Relaxed structures: amorphous Si59Al27Ca14 oxide

A learned potential made each cell by melting and quenching, and DFT then relaxed it at 0 K.

A cell of the glass, with its volume free (Al10Ca5O64Si22), relaxed in r2SCAN+rVV10:
101
Lattice="11.392 0 0 0 11.392 0 0 0 11.392" pbc="T T T"
Si 7.753 7.1 0.005
Si 7.33 0.168 0.544
O 3.99 9.544 0.497
O 8.452 5.729 0.637
O 4.184 2.92 0.658
O 1.713 1.231 0.752
O 6.338 4.177 0.778
Si 4.714 4.49 0.846
Si 0.161 1.116 0.952
Ca 4.173 7.425 1.249
O 6.752 7.584 1.237
O 6.359 10.573 1.348
O 8.316 1.035 1.531
O 10.948 11.018 1.506
Si 7.652 4.696 1.562
Al 3.12 1.781 1.655
O 10.733 2.279 1.692
Si 4.775 10.378 1.68
O 4.13 0.43 1.912
O 8.603 3.569 2.138
Si 9.229 2.112 2.278
O 4.456 5.158 2.301
O 7.157 5.482 2.93
Al 7.1 7.309 2.93
O 1.02 9.099 2.877
O 2.544 2.601 3.04
O 4.833 9.42 3.002
Al 0.144 10.559 3.156
O 3.041 7.523 3.496
O 0.727 0.752 3.596
O 8.382 8.199 3.593
Al 5.496 5.284 3.685
O 9.287 1.595 3.807
O 0.672 6.603 3.924
Si 1.532 7.984 3.934
Si 1.34 2.215 4.038
O 5.672 7.052 4.004
O 7.751 10.744 3.993
O 0.34 3.514 4.119
Al 4.418 8.29 4.225
Al 11.326 5.137 4.324
O 10.274 10.038 4.291
Si 8.741 9.515 4.403
Si 8.083 0.836 4.573
O 6.848 1.846 4.604
O 5.356 4.034 4.81
O 9.89 5.491 5.206
O 1.595 8.754 5.386
O 4.495 1.537 5.484
Si 5.696 2.611 5.46
O 1.874 1.999 5.562
O 8.633 0.423 6.044
O 4.245 8.544 5.955
O 8.65 9.185 6.027
Si 3.1 1.218 6.274
O 2.745 11.055 6.444
Ca 10.986 9.949 6.543
Si 9.806 6.204 6.624
Al 2.653 9.337 6.746
O 10.87 7.433 6.8
O 6.319 2.999 6.932
O 9.455 2.685 6.951
O 8.284 6.785 6.98
Si 8.043 8.397 7.312
Si 9.02 1.174 7.39
Si 4.882 8.135 7.464
O 6.465 8.619 7.485
O 3.368 1.966 7.679
O 10.116 5.146 7.802
O 4.801 6.579 7.802
O 1.751 6.385 7.943
O 1.209 9.03 7.91
Si 0.646 7.476 8.036
O 10.273 0.394 8.055
Si 9.653 3.683 8.235
O 3.831 9.099 8.251
O 7.711 1.281 8.379
Si 6.888 2.687 8.422
Ca 6.665 5.644 8.437
O 9.004 8.822 8.544
O 8.071 3.827 8.757
O 1.477 0.821 9.099
Ca 3.202 5.252 9.067
Al 11.226 1.322 9.248
Si 2.73 1.88 9.169
O 10.654 2.961 9.223
O 11.056 7.318 9.349
O 5.69 3.094 9.413
O 2.465 3.32 9.726
Si 9.974 8.415 9.835
Ca 2.904 10.3 10.012
O 3.83 1.005 10.057
O 6.966 6.904 10.053
O 10.867 9.674 10.281
Al 5.08 2.042 10.703
O 10.779 0.895 10.894
O 6.489 1.205 11.088
O 9.099 7.991 11.125
O 8.37 10.678 11.093
O 4.17 5.556 11.179
Al 10.04 10.714 11.348

A cell of the glass, with its volume free (Al10Ca5O64Si22), relaxed in r2SCAN+rVV10:
101
Lattice="11.0596 0 0 0 11.0596 0 0 0 11.0596" pbc="T T T"
O 3.508 0.702 0.017
O 3.843 4.241 0.07
O 6.035 2.155 0.202
Ca 2.357 9.332 0.211
Si 6.889 9.627 0.351
Si 0.722 6.582 0.505
Si 2.176 1.272 0.712
O 0.523 5.008 0.748
O 1.198 0.027 0.996
O 7.372 4.355 1.187
O 8.414 6.781 1.161
O 7.732 10.727 1.209
O 6.238 8.536 1.259
Si 6.446 2.932 1.537
Al 1.256 3.581 1.479
Si 4.15 4.692 1.626
O 4.905 6.073 1.65
O 0.918 7.489 1.846
O 3.411 8.409 1.836
O 2.326 2.166 2.049
Al 4.986 7.741 2.116
Si 8.078 5.64 2.194
O 5.137 3.539 2.263
O 2.66 4.727 2.368
O 7.369 1.986 2.491
O 10.918 2.853 2.51
Si 7.658 0.386 2.641
O 9.447 5.002 2.727
Ca 0.514 0.663 3.048
Al 2.211 7.91 2.996
O 9.054 0.069 3.423
O 7.232 6.147 3.438
Si 10.398 3.998 3.522
O 6.539 10.771 3.602
O 5.06 7.985 3.815
O 0.709 4.723 3.986
Si 2.31 4.941 4.145
O 2.045 9.299 4.071
O 4.596 1.236 4.198
O 2.576 6.579 4.198
O 3.333 3.669 4.47
O 8.617 8.576 4.486
O 1.956 1.31 4.683
Si 9.223 10.032 4.682
O 10.833 10.098 4.7
Si 3.355 2.096 4.757
Al 7.719 7.1 4.826
Si 5.633 0.183 4.853
O 9.575 3.613 4.89
Si 5.064 8.256 5.351
Si 1.131 9.481 5.391
O 5.067 9.92 5.623
O 8.416 5.871 5.926
O 6.416 7.551 5.929
O 6.48 0.941 6.022
O 2.166 5.15 6.045
O 0.859 8.006 6.007
O 8.773 10.789 6.04
Si 9.329 4.573 6.184
Al 2.322 6.969 6.199
O 3.851 7.824 6.328
O 3.56 1.885 6.447
O 0.864 2.821 6.412
Al 1.636 1.241 6.507
O 1.534 10.551 6.547
O 10.754 5.183 6.733
Si 7.634 0.334 6.999
Si 1.082 4.303 6.972
O 8.691 3.78 7.44
Ca 6.865 6.121 7.821
O 7.067 10.196 7.933
O 1.898 6.874 7.977
Ca 10.739 7.176 7.982
O 8.822 8.149 8.038
O 8.103 1.402 8.06
Si 3.705 2 8.08
Ca 4.722 9.63 8.123
O 2.141 1.546 8.375
Si 9.011 2.619 8.596
O 4 3.48 8.594
O 1.319 4.244 8.563
O 4.77 0.974 8.691
O 10.513 2.107 8.71
O 6.188 7.993 8.726
Si 7.545 8.818 8.672
O 4.067 6.045 9.131
Al 0.984 2.666 9.228
Si 2.841 7.108 9.258
O 3.262 8.652 9.361
O 6.088 4.604 9.611
Si 4.487 4.593 9.679
O 8.334 5.971 9.658
O 8.515 3.152 10.008
O 8.023 8.914 10.348
Al 7.641 4.559 10.396
Al 5.127 0.91 10.451
O 5.863 10.403 10.453
O 10.655 7.288 10.556
O 2.084 6.837 10.675
Al 8.909 7.264 10.664
O 1.387 2.508 10.93

A cell of the glass, with its volume free (Al10Ca5O62Si21), relaxed in r2SCAN+rVV10:
98
Lattice="10.9358 0 0 0 10.9358 0 0 0 10.9358" pbc="T T T"
O 10.175 3.436 0.11
O 9.137 10.441 0.104
O 0.478 8.091 0.199
Si 7.914 9.342 0.21
Si 5.031 1.114 0.482
O 5.869 5.013 0.783
O 3.714 9.086 0.784
Al 9.912 7.621 0.893
O 1.053 1.45 0.989
O 3.651 1.633 1.076
O 9.747 5.82 1.129
O 2.448 6.802 1.195
Si 5.888 6.561 1.275
O 6.12 0.427 1.454
Ca 7.739 2.121 1.518
O 7.406 9.193 1.79
Si 3.42 7.909 1.861
Al 2.31 1.986 2.058
O 7.25 6.692 2.164
O 4.726 7.073 2.326
O 9.556 8.028 2.556
O 8.312 4.016 2.857
Al 9.372 5.373 2.932
Al 6.511 10.403 2.925
O 2.055 3.416 2.968
Si 7.973 7.921 2.985
O 2.471 0.617 3.216
O 6.189 2.655 3.157
O 2.703 8.708 3.151
O 7.991 0.433 3.389
O 4.845 10.197 3.569
O 10.826 4.818 3.672
Si 3.275 10.172 3.732
Si 7.206 3.507 3.983
O 7.146 8.839 4.08
Si 1.078 3.849 4.172
O 8.551 6.538 4.219
Si 8.056 0.962 4.913
Al 2.116 1.284 4.916
O 0.701 2.364 4.881
O 8.108 2.56 5.032
O 6.797 4.75 4.97
O 2.472 10.334 5.179
Ca 1.122 8.032 5.274
O 3.596 2.117 5.374
O 1.812 4.677 5.384
O 6.723 0.242 5.546
Si 7.696 5.954 5.549
O 9.334 0.474 5.86
Al 7.197 8.766 5.855
O 6.79 7.099 6.237
O 8.909 8.82 6.226
O 8.715 5.518 6.739
O 0.325 9.899 6.682
Si 1.297 5.215 6.838
O 0.68 6.653 6.762
Si 9.669 10.077 6.815
Si 3.607 1.658 6.902
O 2.755 8.452 6.894
O 2.017 1.072 6.967
Al 2.063 10.17 7.023
Si 6.075 0.13 7.077
O 4.448 0.267 7.076
Ca 10.757 1.97 7.091
O 0.043 4.225 7.345
O 6.464 9.505 7.282
Si 9.458 4.623 7.842
O 6.626 1.367 7.886
O 8.845 3.136 7.913
O 2.487 4.911 7.902
O 3.901 2.705 8.066
O 9.151 10.516 8.306
Si 3.026 8.422 8.497
Ca 6.733 7.644 8.735
Al 7.413 2.592 8.795
O 2.278 9.873 8.792
Si 2.982 3.759 8.921
O 4.572 8.488 8.917
O 6.62 4.118 9.256
O 9.464 5.348 9.319
O 2.364 7.283 9.436
O 10.762 1.097 9.492
O 1.767 2.949 9.572
Si 9.288 0.444 9.701
O 8.209 1.603 10.025
O 4.014 4.374 10.014
O 6.766 9.655 10.094
O 4.568 0.059 10.282
Si 5.539 4.047 10.459
O 0.842 5.508 10.517
Al 5.053 9.234 10.467
Al 0.491 2.328 10.564
Si 10.258 4.985 10.718
O 8.605 7.939 10.731
Si 1.558 6.941 10.771
Ca 2.287 10.775 10.806
O 5.795 2.493 10.933
O 5.77 7.509 10.925

A cell of the glass, with its volume free (Al10Ca5O64Si22), relaxed in r2SCAN+rVV10:
101
Lattice="11.1772 0 0 0 11.1772 0 0 0 11.1772" pbc="T T T"
O 5.615 8.993 0.109
O 3.322 7.988 0.302
O 4.603 0.521 0.401
O 6.337 2.424 0.462
O 9.686 5.561 0.468
Al 4.018 9.635 0.492
Si 6.16 0.81 0.718
Si 0.618 1.946 0.704
O 2.275 1.826 0.847
Si 7.855 2.98 0.759
O 0.32 3.586 0.821
Si 3.553 6.457 0.909
O 9.702 8.15 0.972
O 8.839 1.749 1.123
O 5.023 5.844 1.066
Si 10.782 4.904 1.521
O 0.695 6.024 1.711
O 11.166 1.177 1.962
O 7.597 4.014 1.96
O 9.498 10.374 2.061
O 6.508 0.342 2.198
Si 9.614 0.793 2.209
O 3.894 9.991 2.157
O 3.035 6.67 2.432
Si 10.087 8.892 2.35
O 0.476 8.705 2.607
Al 1.335 7.191 2.772
O 10.081 4.495 2.905
Ca 5.367 6.185 3.304
Al 8.437 4.561 3.378
O 7.64 6.141 3.609
O 9.286 8.164 3.604
Si 4.32 9.517 3.567
O 9.071 1.146 3.685
O 5.529 8.431 3.777
Al 6.312 0.592 3.9
O 3.006 8.902 4.269
O 6.324 2.201 4.363
O 1.255 7.005 4.555
Si 8.34 7.259 4.555
O 5.015 10.656 4.567
O 7.444 10.713 4.912
Si 9.035 0.133 4.993
O 3.824 6.513 5.131
Si 2.622 7.604 5.124
O 10.176 10.25 5.076
O 8.324 4.091 5.175
O 5.587 4.657 5.31
Al 6.231 9.295 5.253
Al 6.673 3.281 5.607
O 9.356 6.453 5.592
O 7.395 8.049 5.576
O 2.963 4.111 5.681
Ca 10.949 8.418 5.858
Si 4.194 5.128 5.97
O 9.138 1.179 6.226
Si 9.213 4.967 6.299
O 10.765 4.485 6.48
O 2.292 8.315 6.56
O 4.953 8.727 6.795
Si 2.476 3.086 6.892
O 1.304 2.038 7.002
O 7.004 2.535 7.15
O 3.911 2.418 7.275
Si 3.41 9.188 7.392
Si 8.258 1.605 7.513
O 4.478 5.69 7.458
O 3.045 10.706 7.576
O 8.554 4.894 7.773
Si 0.379 5.024 7.8
O 0.269 6.659 7.762
O 1.906 4.409 7.897
Al 4.973 7.256 7.955
O 10.819 9.219 7.981
O 7.914 0.188 8.212
Ca 0.037 0.669 8.228
Al 3.957 0.94 8.206
O 9.366 2.277 8.475
O 5.372 0.059 8.709
O 3.544 8.145 8.705
Si 10.973 7.887 8.839
Al 9.247 3.89 9.102
O 10.914 4.478 9.194
O 7.132 9.18 9.224
Si 6.817 10.791 9.233
O 5.838 6.969 9.411
O 3.201 1.688 9.638
O 9.638 7.324 9.602
Al 2.528 7.453 10.017
O 0.931 7.924 9.958
Ca 1.826 3.664 10.08
Si 6.547 8.143 10.328
O 0.358 1.581 10.352
O 8.187 3.753 10.521
Ca 6.255 5.07 10.624
O 2.829 5.778 10.722
O 7.082 0.126 10.751
O 2.697 10.466 10.794
Si 3.09 0.832 11.001
Si 9.234 7.03 11.139
O 7.582 7.108 11.109

A cell of the glass, with its volume free (Al10Ca6O65Si22), relaxed in r2SCAN+rVV10:
103
Lattice="11.0181 0 0 0 11.0181 0 0 0 11.0181" pbc="T T T"
O 6.517 5.193 0.083
O 10.283 9.894 0.203
O 8.186 7.267 0.311
O 7.226 1.108 0.394
Al 6.548 10.46 0.527
Al 4.953 5.807 0.648
Al 0.723 8.799 0.716
O 2.261 9.556 0.739
O 4.86 10.449 0.782
Ca 9.989 3.173 1.099
O 3.128 1.805 1.246
Ca 6.196 3.159 1.2
O 10.296 5.327 1.442
O 5.462 7.304 1.368
O 1.906 5.833 1.543
O 7.837 9.637 1.512
O 4.379 4.511 1.603
O 0.122 7.783 1.966
O 0.405 1.447 2.185
Si 0.431 6.201 2.152
Ca 8.298 6.338 2.381
Si 2.004 1.886 2.453
O 7.823 4.095 2.493
O 1.765 3.46 2.607
Al 2.947 4.748 2.578
Si 5.241 7.58 2.914
O 9.811 10.67 2.943
Si 8.393 9.951 3.008
O 9.113 2.117 3.199
O 3.675 7.137 3.249
O 5.406 9.13 3.328
Si 10.388 1.084 3.441
O 2.583 0.954 3.577
O 0.459 5.87 3.747
O 6.398 6.779 3.763
O 8.655 8.538 3.782
Si 8.347 3.429 3.886
O 7.29 10.78 3.859
O 3.477 4.655 4.238
O 9.604 4.292 4.476
O 2.824 9.254 4.518
Si 5.986 10.052 4.558
Si 3.174 7.741 4.696
Al 3.215 10.92 4.757
O 10.955 1.145 4.886
O 4.927 0.119 4.994
O 7.208 3.365 5.01
Si 10.997 4.896 4.963
O 10.77 8.325 5.268
O 1.182 3.945 5.437
Si 9.136 8.524 5.389
Si 2.805 4.016 5.524
Al 6.586 7.213 5.482
O 2.021 7.03 5.575
O 4.501 7.244 5.579
O 6.409 9.022 5.765
O 3.242 2.526 5.921
O 8.298 7.26 5.948
Si 0.551 7.266 6.179
O 10.785 5.867 6.257
O 9.067 9.857 6.287
O 2.466 0.08 6.351
O 6.099 5.712 6.515
Ca 0.165 10.851 6.517
Al 7.025 4 6.66
O 3.378 4.943 6.78
Si 4.495 6.094 6.772
Si 2.801 1.475 7.071
O 8.556 3.711 7.378
O 0.618 7.879 7.672
O 1.408 1.85 7.825
O 5.767 3.47 7.789
Ca 7.541 9.626 7.904
O 4.141 1.367 7.991
O 4.155 7.072 7.996
Si 5.359 2.195 8.631
O 6.707 1.25 8.805
Al 9.153 4.138 8.91
O 0.289 10.14 8.89
Si 10.945 8.486 8.988
O 9.34 8.496 9.163
Al 0.867 2.61 9.28
O 8.437 5.657 9.297
O 9.053 0.427 9.404
O 10.885 4.035 9.373
O 6.214 7.232 9.507
Si 4.584 7.458 9.49
O 4.045 8.938 9.829
Si 7.872 1.451 9.942
Si 10.516 0.018 10.027
O 3.077 0.419 10.141
O 2.331 3.114 10.113
O 7.199 9.711 10.129
O 4.848 2.451 10.221
O 8.492 2.933 10.159
O 0.69 7.783 10.24
Ca 1.626 5.53 10.288
Si 7.381 6.313 10.262
O 0.176 1.411 10.397
O 3.857 6.308 10.397
Si 3.318 1.943 10.676
Al 8.604 8.902 10.826
Si 3.55 10.067 10.937

A cell of the glass, with its volume free (Al10Ca5O64Si22), relaxed in r2SCAN+rVV10:
101
Lattice="11.2049 0 0 0 11.2049 0 0 0 11.2049" pbc="T T T"
O 4.337 0.448 0.006
Si 3.457 1.764 0.18
O 9.931 6.91 0.422
Si 5.915 7.833 0.401
O 10.672 9.747 0.516
Ca 8.077 9.898 0.686
O 7.448 7.766 0.818
O 0.009 2.448 0.943
Si 9.666 2.889 0.852
O 9.565 4.509 0.915
O 2.194 1.14 0.976
O 4.12 2.871 1.148
Si 5.649 3.359 1.326
Ca 3.626 9.646 1.283
Si 9.865 5.926 1.716
O 4.97 7.58 1.711
O 5.649 4.886 1.768
Si 0.97 1.594 1.917
Si 10.975 9.959 2.071
O 8.972 2.272 2.169
O 6.334 2.314 2.356
O 0.352 0.201 2.451
O 0.051 6.206 2.518
O 0.781 8.799 2.65
O 9.464 9.842 2.715
O 8.694 6.055 2.775
Al 5.193 6.188 2.831
O 1.467 2.487 3.142
Si 7.717 2.243 3.178
Si 0.312 7.465 3.523
O 3.851 6.542 3.821
O 7.75 0.814 3.919
O 7.649 8.35 3.972
O 7.804 3.493 4.2
O 6.38 5.689 4.237
Al 7.933 6.641 4.216
Si 9.031 9.119 4.15
O 10.225 8.006 4.344
O 2.533 4.474 4.515
Si 1.986 2.974 4.59
O 1.377 6.937 4.565
O 5.258 3.299 4.836
Si 2.717 6.051 4.8
Si 6.595 4.213 5.021
O 9.966 1.469 5.136
O 3.113 1.901 5.11
Si 8.602 0.594 5.303
O 9.045 10.229 5.303
O 0.767 3.045 5.621
Si 4.584 2.186 5.816
O 8.486 6.381 5.813
O 5.29 0.766 6.093
O 3.323 9.05 6.176
Si 10.905 2.056 6.31
O 2.95 6.325 6.392
O 7.818 1.056 6.577
O 6.914 4.238 6.572
O 0.584 0.777 6.904
Si 3.537 7.753 7.035
Ca 3.342 11.01 7.027
O 4.296 2.719 7.304
Si 8.75 6.779 7.33
O 10.141 2.858 7.446
O 9.245 8.34 7.447
O 5.012 7.419 7.527
Al 6.488 0.426 7.557
O 9.952 5.811 7.912
Al 6.8 3.748 8.205
O 7.485 10.277 8.233
Ca 0.981 6.054 8.278
Si 0.366 0.185 8.424
O 2.206 4.216 8.411
O 7.489 6.591 8.362
O 2.593 7.804 8.416
Si 8.891 9.576 8.461
O 10.135 10.666 8.52
O 5.058 11.077 8.549
Al 3.827 3.68 8.632
Al 9.81 4.133 8.568
O 1.558 10.246 8.574
Al 5.767 6.445 8.675
O 6.798 2.029 8.781
O 5.318 4.668 8.775
O 8.182 4.164 9.188
O 0.701 1.415 9.391
Al 1.267 3.068 9.422
Si 1.836 8.849 9.431
O 0.449 8.001 9.613
O 11.158 4.176 9.68
O 3.065 2.613 10.027
O 8.916 8.881 9.956
Al 5.516 10.854 10.19
Si 7.365 1.987 10.344
O 5.686 6.807 10.38
Ca 8.006 6.002 10.599
Al 10.387 8.324 10.731
O 7.016 0.46 10.795
O 8.936 2.204 10.777
O 2.575 9.118 10.79
O 6.48 3.134 11.133
O 5.606 9.398 11.19
